Relaxed structures from a DFT study of randomly placed Si vacancies in RhSi (Pnma); 3.0 per 100 lattice sites, or 6% of the Si sites

They can include metastable forms, forms that only their symmetry keeps from distorting, and reference structures, such as a clean host or a free molecule. Many lattices were held, and may come from another functional. Learned potentials proposed many of the starting structures, and made any amorphous part.

A periodic cell (100 Rh and 94 Si atoms), relaxed in PBEsol with the lattice free:
194
Lattice="-5.5953 11.8646 0.0126 -11.1667 -5.9278 -6.3822 -5.614 -2.9613 12.8147" pbc="T T T"
Si -15.008 2.246 -6.085
Rh -11.155 -5.143 -5.062
Rh -11.132 -2.176 -5.113
Rh -13.927 -2.125 -4.54
Rh -13.981 0.788 -4.456
Rh -13.929 3.679 -4.451
Rh -13.923 6.618 -4.436
Si -12.226 -3.677 -3.563
Si -12.226 -0.681 -3.545
Si -12.259 2.218 -3.511
Si -17.796 5.175 -3.547
Si -12.239 5.157 -3.506
Si -12.253 8.118 -3.541
Si -10.137 -5.201 -2.868
Si -10.135 -2.215 -2.87
Si -15.71 0.716 -2.851
Si -10.13 0.761 -2.87
Si -10.159 6.658 -2.857
Si -15.735 3.711 -2.846
Si -10.123 3.724 -2.803
Rh -13.943 -3.642 -1.954
Rh -8.408 -3.688 -1.889
Rh -13.956 -0.779 -1.922
Rh -8.397 -0.721 -1.898
Rh -8.404 2.228 -1.863
Rh -14.017 5.156 -1.877
Rh -8.457 5.247 -1.876
Rh -8.459 8.129 -1.912
Rh -14.019 2.162 -1.843
Rh -11.196 -3.687 -1.293
Rh -11.196 -0.749 -1.295
Rh -5.617 -0.742 -1.282
Rh -16.802 2.216 -1.251
Rh -11.224 2.2 -1.267
Rh -5.605 2.25 -1.283
Rh -16.812 5.217 -1.26
Rh -11.233 5.187 -1.253
Rh -5.622 5.16 -1.318
Rh -11.226 8.14 -1.273
Si -12.992 -5.046 -0.27
Si -7.336 -2.218 -0.323
Si -13 0.612 -0.256
Si -1.728 0.733 -0.34
Si -7.332 0.769 -0.312
Si -18.531 3.75 -0.304
Si -12.95 3.669 -0.3
Si -7.344 3.825 -0.322
Si -12.962 6.666 -0.311
Si -7.332 9.547 -0.318
Si -13.045 -2.22 -0.248
Si -3.8 5.343 0.248
Si -9.434 -3.701 0.347
Si -3.834 -0.761 0.336
Si -9.425 -0.72 0.345
Si -3.814 2.271 0.335
Si -9.392 5.285 0.331
Si -9.381 8.051 0.312
Si -15.035 2.107 0.387
Si -9.428 2.256 0.359
Si -15.041 5.178 0.36
Rh -11.149 -5.175 1.316
Rh -11.13 -2.211 1.297
Rh -5.56 -2.244 1.3
Rh -11.153 0.736 1.3
Rh -5.565 0.776 1.302
Rh -16.755 3.712 1.333
Rh -11.162 3.715 1.316
Rh -5.555 3.777 1.29
Rh -11.205 6.669 1.337
Rh -5.582 6.668 1.344
Rh -5.575 9.53 1.33
Rh -16.66 -2.199 1.393
Rh -16.76 0.756 1.355
Rh -13.88 -2.214 1.944
Rh -8.35 -2.215 1.92
Rh -2.785 0.729 1.882
Rh -8.361 0.772 1.93
Rh -19.549 3.742 1.93
Rh -13.967 3.7 1.923
Rh -8.368 3.764 1.929
Rh -13.977 6.667 1.941
Rh -8.386 9.6 1.916
Rh -13.902 -5.165 1.972
Rh -13.935 0.702 1.965
Rh -8.446 6.674 2.017
Si -12.235 -3.668 2.874
Si -17.816 -0.784 2.896
Si -12.25 -0.743 2.89
Si -6.613 -0.722 2.862
Si -17.837 2.21 2.875
Si -12.265 2.177 2.889
Si -6.621 2.275 2.88
Si -17.838 5.208 2.906
Si -12.251 5.175 2.898
Si -6.664 5.227 2.901
Si -6.675 8.127 2.882
Si -12.234 8.164 2.9
Si -15.738 0.7 3.547
Si -4.527 0.809 3.546
Si -4.521 3.732 3.53
Si -15.69 -5.155 3.577
Si -10.153 -5.205 3.576
Si -15.673 -2.174 3.595
Si -10.122 -2.21 3.554
Si -4.548 -2.197 3.555
Si -10.155 0.746 3.569
Si -15.732 3.669 3.578
Si -10.161 3.69 3.556
Si -10.174 6.669 3.6
Rh -13.968 -3.701 4.543
Rh -8.409 -3.697 4.516
Rh -14.016 -0.675 4.531
Rh -8.375 -0.697 4.514
Rh -2.818 -0.67 4.498
Rh -19.56 2.196 4.473
Rh -14.054 2.186 4.503
Rh -8.412 2.24 4.517
Rh -8.452 5.146 4.54
Rh -14.024 5.161 4.53
Rh -8.433 8.185 4.54
Rh -14.003 -6.742 4.556
Rh -16.792 -6.669 5.144
Rh -16.77 -3.708 5.102
Rh -11.202 -3.705 5.127
Rh -11.191 -0.786 5.086
Rh -16.833 -0.682 5.123
Rh -5.594 -0.687 5.125
Rh -16.817 2.197 5.129
Rh -11.226 2.253 5.089
Rh -5.61 2.274 5.094
Rh -16.823 5.157 5.146
Rh -11.249 5.173 5.14
Rh -5.633 5.185 5.087
Rh -11.221 8.178 5.148
Si -12.952 -5.209 6.094
Si -7.346 -2.194 6.085
Si -12.936 -2.113 6.088
Si -18.591 0.71 6.127
Si -7.297 0.79 6.097
Si -12.97 3.587 6.082
Si -7.276 3.708 6.13
Si -12.964 6.658 6.097
Si -7.344 6.657 6.082
Si -18.608 3.562 6.161
Si -15.003 -0.655 6.715
Si -9.453 -0.698 6.741
Si -14.991 2.106 6.718
Si -9.471 2.222 6.737
Si -15.027 -6.761 6.792
Si -15.023 -3.661 6.755
Si -9.439 -3.693 6.765
Si -3.834 -0.623 6.754
Si -15.036 5.147 6.773
Si -9.466 5.163 6.759
Si -9.446 8.162 6.777
Rh -11.174 -5.2 7.718
Rh -16.721 -2.171 7.747
Rh -11.157 -2.18 7.708
Rh -5.572 -2.22 7.721
Rh -16.777 0.724 7.737
Rh -5.541 0.736 7.745
Rh -16.76 3.661 7.716
Rh -11.206 3.681 7.695
Rh -11.193 6.656 7.727
Rh -11.162 0.769 7.763
Rh -13.966 -5.169 8.325
Rh -13.935 -2.163 8.339
Rh -8.37 -2.193 8.328
Rh -8.344 0.761 8.311
Rh -13.991 3.631 8.334
Rh -8.394 3.696 8.33
Rh -8.394 6.642 8.304
Rh -13.985 6.67 8.33
Rh -14.022 0.724 8.398
Si -12.228 -3.69 9.273
Si -12.238 -0.688 9.299
Si -6.624 -0.708 9.278
Si -12.277 2.216 9.316
Si -6.603 2.28 9.263
Si -12.274 5.145 9.301
Si -12.245 8.149 9.315
Si -10.153 -5.216 9.966
Si -4.551 -2.262 9.97
Si -10.152 -2.203 9.968
Si -10.11 0.798 9.955
Si -10.189 3.726 9.976
Si -10.133 6.661 9.981
Rh -8.452 -3.719 10.917
Rh -8.412 -0.72 10.907
Rh -8.427 2.298 10.863
Rh -8.459 5.185 10.894
Rh -11.254 5.244 11.505
Rh -11.253 8.139 11.501
Si -7.349 0.871 12.432

A periodic cell (100 Rh and 94 Si atoms), relaxed in PBEsol with the lattice free:
194
Lattice="11.1817 -0.0008 6.3813 5.6129 0.0021 -12.8007 0.0004 14.8306 -0.0023" pbc="T T T"
Rh 5.632 0.744 -11.488
Rh 5.639 3.699 -11.495
Rh 5.631 6.671 -11.487
Rh 5.647 9.647 -11.498
Rh 5.644 12.618 -11.499
Rh 8.432 0.729 -10.876
Rh 8.423 3.711 -10.867
Rh 8.42 6.693 -10.895
Rh 8.441 9.614 -10.923
Rh 8.446 12.629 -10.917
Si 10.183 11.11 -9.981
Si 4.547 2.22 -9.88
Si 10.158 2.257 -9.918
Si 4.571 5.176 -9.901
Si 10.148 5.174 -9.909
Si 4.588 8.158 -9.91
Si 10.157 8.157 -9.92
Si 4.586 11.135 -9.911
Si 4.569 14.107 -9.889
Si 10.168 14.091 -9.931
Si 6.653 0.748 -9.178
Si 6.624 3.687 -9.208
Si 6.682 6.667 -9.211
Si 6.686 9.67 -9.244
Si 6.698 12.595 -9.241
Rh 8.463 11.129 -8.385
Rh 8.36 2.242 -8.321
Rh 8.359 5.155 -8.325
Rh 8.386 8.193 -8.288
Rh 8.405 14.067 -8.282
Rh 5.523 2.212 -7.713
Rh 11.19 2.176 -7.721
Rh 5.57 5.232 -7.708
Rh 11.179 5.243 -7.718
Rh 5.585 8.2 -7.671
Rh 11.155 8.185 -7.688
Rh 5.598 11.126 -7.72
Rh 11.22 11.123 -7.718
Rh 5.58 14.004 -7.697
Rh 11.171 14.067 -7.693
Si 3.85 6.609 -6.754
Si 15.062 9.643 -6.756
Si 15.058 12.604 -6.764
Si 15.049 0.747 -6.743
Si 9.445 0.828 -6.741
Si 15.058 3.707 -6.73
Si 9.43 6.592 -6.75
Si 15.042 6.673 -6.742
Si 3.832 9.748 -6.677
Si 9.398 9.732 -6.692
Si 9.401 12.518 -6.69
Si 3.839 12.613 -6.702
Si 12.94 2.247 -6.071
Si 7.363 2.301 -6.124
Si 7.39 5.094 -6.123
Si 12.927 5.181 -6.069
Si 12.942 8.152 -6.07
Si 12.971 11.116 -6.083
Si 7.367 14.031 -6.059
Si 12.948 14.096 -6.081
Si 7.377 8.222 -6.043
Rh 5.668 0.778 -5.115
Rh 11.233 0.77 -5.114
Rh 5.624 3.694 -5.087
Rh 11.232 3.712 -5.059
Rh 5.65 6.628 -5.143
Rh 11.218 6.659 -5.127
Rh 5.646 9.589 -5.085
Rh 11.244 9.643 -5.11
Rh 11.247 12.601 -5.109
Rh 5.647 12.694 -5.094
Rh 14.027 0.727 -4.502
Rh 2.787 0.773 -4.488
Rh 8.448 0.787 -4.51
Rh 2.773 3.67 -4.472
Rh 8.388 3.693 -4.464
Rh 14.045 3.725 -4.499
Rh 2.852 6.623 -4.528
Rh 8.422 6.617 -4.512
Rh 14.022 6.683 -4.503
Rh 14.045 9.627 -4.516
Rh 2.842 9.667 -4.488
Rh 8.473 9.677 -4.488
Rh 2.851 12.623 -4.495
Rh 8.473 12.595 -4.472
Rh 14.039 12.614 -4.534
Si 4.525 2.218 -3.577
Si 4.526 5.152 -3.565
Si 4.521 8.16 -3.597
Si 4.573 11.139 -3.598
Si 4.514 14.12 -3.594
Si 10.143 14.09 -3.561
Si 10.142 2.251 -3.53
Si 10.13 5.194 -3.523
Si 10.125 8.143 -3.548
Si 10.167 11.122 -3.511
Si 6.636 0.754 -2.913
Si 6.658 3.737 -2.874
Si 12.266 3.71 -2.866
Si 6.62 6.669 -2.908
Si 6.668 9.631 -2.893
Si 12.275 9.66 -2.864
Si 6.648 12.583 -2.898
Si 12.275 12.594 -2.854
Si 12.259 0.748 -2.84
Si 12.242 6.676 -2.833
Rh 13.944 5.198 -1.954
Rh 14.014 11.133 -1.962
Rh 2.765 2.22 -1.883
Rh 8.35 2.221 -1.896
Rh 13.89 2.224 -1.949
Rh 2.759 5.203 -1.902
Rh 8.318 5.249 -1.914
Rh 2.762 8.128 -1.927
Rh 8.328 8.12 -1.942
Rh 13.992 8.205 -1.9
Rh 2.779 11.128 -1.942
Rh 8.356 11.106 -1.919
Rh 2.766 14.104 -1.906
Rh 8.363 14.101 -1.912
Rh 13.931 14.06 -1.934
Rh 5.563 2.233 -1.318
Rh 11.127 2.235 -1.292
Rh 11.149 5.149 -1.339
Rh 5.542 5.203 -1.309
Rh 5.554 8.146 -1.327
Rh 11.176 8.224 -1.346
Rh 5.569 11.112 -1.305
Rh 11.155 11.12 -1.328
Rh 5.572 14.094 -1.326
Rh 11.151 14.075 -1.299
Si 9.415 3.816 -0.358
Si 9.447 9.542 -0.365
Si 3.841 9.633 -0.371
Si 3.847 12.604 -0.366
Si 3.851 0.741 -0.329
Si 9.433 0.753 -0.342
Si 3.833 3.714 -0.327
Si 3.837 6.679 -0.335
Si 9.453 12.58 -0.347
Si 13.034 2.221 0.238
Si 12.983 5.09 0.243
Si 7.341 2.261 0.326
Si 1.743 5.185 0.35
Si 7.382 5.285 0.289
Si 7.395 8.048 0.265
Si 1.736 8.148 0.315
Si 12.944 8.219 0.308
Si 1.766 11.128 0.323
Si 7.354 11.088 0.311
Si 1.742 14.1 0.331
Si 7.343 14.093 0.317
Si 12.984 14.085 0.286
Si 1.752 2.22 0.361
Rh 5.61 0.756 1.295
Rh 11.209 0.775 1.271
Rh 5.614 3.734 1.279
Rh 11.193 3.723 1.259
Rh 11.248 6.644 1.273
Rh 5.58 6.668 1.306
Rh 11.197 9.533 1.284
Rh 5.621 9.597 1.265
Rh 5.615 12.613 1.272
Rh 11.218 12.686 1.287
Rh 8.4 0.761 1.897
Rh 8.392 3.757 1.898
Rh 8.392 9.583 1.871
Rh 8.395 12.585 1.882
Rh 8.344 6.671 1.967
Si 10.134 2.251 2.832
Si 10.122 5.223 2.822
Si 10.114 8.107 2.814
Si 10.167 11.106 2.768
Si 10.131 14.092 2.819
Si 6.635 0.747 3.547
Si 12.229 0.75 3.497
Si 12.221 3.709 3.508
Si 12.227 6.666 3.454
Si 6.638 9.629 3.516
Si 12.224 9.652 3.478
Si 6.64 12.605 3.522
Si 12.233 12.586 3.474
Si 6.613 3.715 3.559
Si 6.626 6.67 3.565
Rh 8.384 2.239 4.481
Rh 8.38 5.164 4.506
Rh 8.358 8.166 4.493
Rh 8.391 11.115 4.457
Rh 8.368 14.095 4.469
Rh 11.169 2.223 5.09
Rh 11.167 5.205 5.078
Rh 11.161 8.148 5.068
Rh 11.175 11.119 5.078
Rh 11.166 14.086 5.069

A periodic cell (100 Rh and 94 Si atoms), relaxed in PBEsol with the lattice free:
194
Lattice="5.6077 -8.9012 -6.4139 -11.1803 -8.8938 0.0196 -5.5683 5.9303 -12.788" pbc="T T T"
Rh -11.115 -11.089 -17.85
Rh -5.55 -8.146 -17.914
Rh -5.535 -5.213 -17.861
Rh -8.332 -8.141 -17.3
Rh -2.725 -5.17 -17.295
Rh -2.759 -2.254 -17.281
Si -12.2 -9.654 -16.334
Si -6.636 -9.66 -16.333
Si -6.632 -6.669 -16.322
Si -6.615 -3.759 -16.325
Si -0.982 -3.722 -16.318
Si -10.081 -11.202 -15.651
Si -4.544 -8.171 -15.662
Si -4.507 -5.232 -15.663
Si -10.107 -8.188 -15.646
Si -10.12 -5.211 -15.619
Si -4.531 -2.245 -15.643
Si -4.519 0.765 -15.645
Rh -8.306 -12.639 -14.745
Rh -8.403 -9.718 -14.66
Rh -8.398 -6.748 -14.664
Rh -2.838 -6.702 -14.71
Rh -13.971 -6.626 -14.672
Rh -8.375 -3.705 -14.665
Rh -2.803 -3.734 -14.687
Rh -2.794 -0.754 -14.698
Rh -8.38 -0.73 -14.7
Rh -11.185 -9.664 -14.083
Rh -5.625 -9.667 -14.078
Rh -11.194 -6.689 -14.062
Rh -5.615 -6.709 -14.073
Rh -0.002 -6.605 -14.119
Rh -11.151 -3.702 -14.075
Rh -5.596 -3.738 -14.078
Rh -0.001 -3.733 -14.111
Rh -5.588 -0.729 -14.082
Rh -5.571 2.266 -14.07
Si -7.361 -11.269 -13.055
Si -12.924 -8.154 -13.108
Si -7.346 -8.223 -13.091
Si -1.705 -5.288 -13.116
Si -7.33 -5.225 -13.117
Si -12.956 -5.09 -13.079
Si -12.96 -2.305 -13.075
Si -1.693 -2.265 -13.112
Si -7.316 -2.219 -13.119
Si -7.323 0.775 -13.131
Si -7.267 3.744 -13.092
Si -3.766 -9.538 -12.513
Si -3.771 -6.758 -12.489
Si 1.782 -6.635 -12.487
Si -3.818 -3.741 -12.462
Si -3.813 -0.742 -12.451
Si -9.438 2.258 -12.466
Si -9.438 -9.78 -12.421
Si -9.415 -6.728 -12.426
Si -9.397 -3.723 -12.433
Si -9.411 -0.725 -12.45
Si -3.802 2.309 -12.436
Rh -5.504 -11.132 -11.516
Rh -11.146 -8.202 -11.489
Rh -5.576 -8.205 -11.472
Rh 0.04 -8.124 -11.467
Rh -11.113 -5.217 -11.488
Rh -5.538 -5.225 -11.501
Rh 0.065 -5.235 -11.477
Rh -11.121 -2.217 -11.491
Rh -5.559 -2.21 -11.488
Rh 0.004 -2.207 -11.475
Rh -5.547 0.753 -11.507
Rh -5.522 3.658 -11.434
Rh -8.298 -14.098 -10.85
Rh -8.338 -11.237 -10.926
Rh -2.73 -11.049 -10.902
Rh -8.375 -8.228 -10.856
Rh -13.869 -5.16 -10.873
Rh -8.329 -5.216 -10.871
Rh -2.752 -5.217 -10.879
Rh -2.784 -2.264 -10.903
Rh -13.893 -2.246 -10.857
Rh -8.338 -2.221 -10.886
Rh -2.752 0.737 -10.875
Rh -8.361 0.777 -10.881
Rh -2.805 -8.138 -10.829
Si -6.63 -15.565 -9.939
Si -6.618 -12.623 -9.926
Si -6.686 -9.726 -9.935
Si -1.037 -9.606 -9.929
Si -12.227 -6.7 -9.91
Si -6.606 -6.716 -9.923
Si -1.037 -6.662 -9.936
Si -12.174 -3.71 -9.919
Si -6.599 -3.712 -9.932
Si -0.978 -3.662 -9.914
Si -1.013 -0.801 -9.897
Si -6.631 -0.702 -9.91
Si -6.634 2.222 -9.897
Si -4.488 -14.087 -9.256
Si -4.523 -11.133 -9.288
Si 1.062 -8.129 -9.275
Si -4.529 -5.185 -9.25
Si 1.069 -5.05 -9.285
Si -10.159 -8.237 -9.208
Si -4.509 -8.205 -9.22
Si -10.099 -5.205 -9.24
Si -10.1 -2.2 -9.238
Si -4.51 -2.166 -9.23
Si -4.547 0.778 -9.237
Si -4.463 3.716 -9.241
Rh -2.817 -12.593 -8.359
Rh -8.388 -12.653 -8.267
Rh -2.824 -9.712 -8.299
Rh -8.392 -9.595 -8.261
Rh -8.376 -6.684 -8.3
Rh -2.799 -6.653 -8.276
Rh 2.784 -6.678 -8.279
Rh -8.368 -3.689 -8.291
Rh -2.812 -3.676 -8.302
Rh -8.444 -0.699 -8.321
Rh -2.83 -0.669 -8.331
Rh -2.824 2.221 -8.287
Rh -5.581 -15.583 -7.691
Rh -5.58 -12.612 -7.688
Rh -11.194 -9.718 -7.711
Rh -5.586 -9.688 -7.685
Rh -0.017 -9.572 -7.739
Rh -5.576 -6.684 -7.679
Rh -11.203 -6.619 -7.721
Rh -0.012 -6.632 -7.707
Rh -11.15 -3.705 -7.683
Rh -5.593 -3.683 -7.687
Rh -0.056 -3.673 -7.669
Rh -5.621 -0.739 -7.717
Si -1.742 -14.013 -6.768
Si -7.349 -11.128 -6.75
Si -1.748 -8.239 -6.756
Si -7.304 -14.079 -6.724
Si -7.29 -8.174 -6.746
Si 3.88 -8.17 -6.725
Si -12.944 -5.22 -6.682
Si -7.312 -5.182 -6.739
Si -1.721 -5.146 -6.738
Si -7.327 -2.103 -6.742
Si -1.76 -2.084 -6.749
Si -3.808 -15.659 -6.059
Si -3.745 -12.518 -6.117
Si -3.75 -9.754 -6.089
Si 1.722 -9.658 -6.084
Si -9.445 -9.64 -6.09
Si -9.441 -6.68 -6.088
Si 1.757 -6.682 -6.061
Si 1.738 -3.682 -6.092
Si -3.809 -3.645 -6.052
Si -3.801 -0.576 -6.124
Si -3.79 -6.677 -6.042
Si -9.372 -3.681 -6.047
Rh -5.529 -14.084 -5.101
Rh -5.575 -11.147 -5.099
Rh -5.512 -8.173 -5.118
Rh 0.02 -8.182 -5.118
Rh -11.134 -8.143 -5.069
Rh -11.119 -5.198 -5.101
Rh -5.541 -5.163 -5.105
Rh 0.032 -5.196 -5.097
Rh 0.022 -2.162 -5.126
Rh -5.546 -2.148 -5.13
Rh -8.361 -11.122 -4.499
Rh -2.751 -8.211 -4.489
Rh -8.313 -8.142 -4.527
Rh -8.33 -5.211 -4.501
Rh -2.757 -5.162 -4.485
Rh 2.827 -5.179 -4.495
Rh -2.769 -2.121 -4.499
Rh -2.819 -11.15 -4.405
Rh -2.798 0.784 -4.44
Si -6.602 -9.645 -3.552
Si -1.028 -3.659 -3.554
Si -6.626 -12.609 -3.52
Si -6.6 -6.674 -3.541
Si -1.036 -6.684 -3.545
Si -6.621 -3.648 -3.546
Si -1.055 -0.686 -3.51
Si -10.099 -8.163 -2.887
Si -4.531 -8.159 -2.866
Si -4.534 -5.164 -2.851
Si -4.568 -2.193 -2.853
Si 1.063 -2.176 -2.866
Rh -8.339 -9.621 -1.972
Rh -8.389 -6.706 -1.896
Rh -2.793 -3.654 -1.908
Rh -2.829 -0.743 -1.877
Rh -5.618 -6.681 -1.294
Rh -5.612 -3.739 -1.332
Rh -0.013 -0.709 -1.332
